Relaxed crystal structures

Sr2BiO (P4/nmm), relaxed in r2SCAN:
{"group": "P4/nmm", "origin": 2, "cell": {"a": 4.88, "c": 9.59}, "sites": [["Sr", "2a", 0.75, 0.25, 0], ["Sr", "2c", 0.25, 0.25, 0.3212], ["Bi", "2c", 0.25, 0.25, 0.6912], ["O", "2c", 0.25, 0.25, 0.073]]}

La2InO (P4/nmm), relaxed in r2SCAN:
{"group": "P4/nmm", "origin": 2, "cell": {"a": 4.794, "c": 9.428}, "sites": [["La", "2a", 0.75, 0.25, 0], ["La", "2c", 0.25, 0.25, 0.3316], ["In", "2c", 0.25, 0.25, 0.7042], ["O", "2c", 0.25, 0.25, 0.0787]]}

La2SiO (P4/nmm), relaxed in r2SCAN:
{"group": "P4/nmm", "origin": 2, "cell": {"a": 4.659, "c": 9.04}, "sites": [["La", "2a", 0.75, 0.25, 0], ["La", "2c", 0.25, 0.25, 0.3498], ["Si", "2c", 0.25, 0.25, 0.7093], ["O", "2c", 0.25, 0.25, 0.0889]]}

La2PbN (P4/nmm), relaxed in LDA:
{"group": "P4/nmm", "origin": 2, "cell": {"a": 4.765, "c": 9.175}, "sites": [["La", "2a", 0.75, 0.25, 0], ["La", "2c", 0.25, 0.25, 0.33], ["Pb", "2c", 0.25, 0.25, 0.7013], ["N", "2c", 0.25, 0.25, 0.0861]]}

La2InH (P4/nmm), relaxed in LDA:
{"group": "P4/nmm", "origin": 2, "cell": {"a": 4.681, "c": 8.872}, "sites": [["La", "2a", 0.75, 0.25, 0], ["La", "2c", 0.25, 0.25, 0.3613], ["In", "2c", 0.25, 0.25, 0.7282], ["H", "2c", 0.25, 0.25, 0.0865]]}

La2InF (P4/nmm), relaxed in r2SCAN:
{"group": "P4/nmm", "origin": 2, "cell": {"a": 4.861, "c": 9.35}, "sites": [["La", "2a", 0.75, 0.25, 0], ["La", "2c", 0.25, 0.25, 0.3569], ["In", "2c", 0.25, 0.25, 0.721], ["F", "2c", 0.25, 0.25, 0.0861]]}

La2SnH (P4/nmm), relaxed in LDA:
{"group": "P4/nmm", "origin": 2, "cell": {"a": 4.663, "c": 8.889}, "sites": [["La", "2a", 0.75, 0.25, 0], ["La", "2c", 0.25, 0.25, 0.3589], ["Sn", "2c", 0.25, 0.25, 0.7259], ["H", "2c", 0.25, 0.25, 0.0864]]}

Ca2PbH (P4/nmm), relaxed in LDA:
{"group": "P4/nmm", "origin": 2, "cell": {"a": 4.48, "c": 8.795}, "sites": [["Ca", "2a", 0.75, 0.25, 0], ["Ca", "2c", 0.25, 0.25, 0.3509], ["Pb", "2c", 0.25, 0.25, 0.7208], ["H", "2c", 0.25, 0.25, 0.086]]}

Th2InN (P4/nmm), relaxed in r2SCAN:
{"group": "P4/nmm", "origin": 2, "cell": {"a": 4.73, "c": 9.235}, "sites": [["Th", "2a", 0.75, 0.25, 0], ["Th", "2c", 0.25, 0.25, 0.3338], ["In", "2c", 0.25, 0.25, 0.7032], ["N", "2c", 0.25, 0.25, 0.0861]]}

LaTiN2 (P4/nmm), relaxed in LDA:
{"group": "P4/nmm", "origin": 2, "cell": {"a": 3.787, "c": 7.623}, "sites": [["N", "2a", 0.75, 0.25, 0], ["Ti", "2c", 0.25, 0.25, 0.0851], ["N", "2c", 0.25, 0.25, 0.3329], ["La", "2c", 0.25, 0.25, 0.6559]]}

Y2InH (P4/nmm), relaxed in r2SCAN:
{"group": "P4/nmm", "origin": 2, "cell": {"a": 4.537, "c": 8.567}, "sites": [["Y", "2a", 0.75, 0.25, 0], ["Y", "2c", 0.25, 0.25, 0.3478], ["In", "2c", 0.25, 0.25, 0.7219], ["H", "2c", 0.25, 0.25, 0.0816]]}
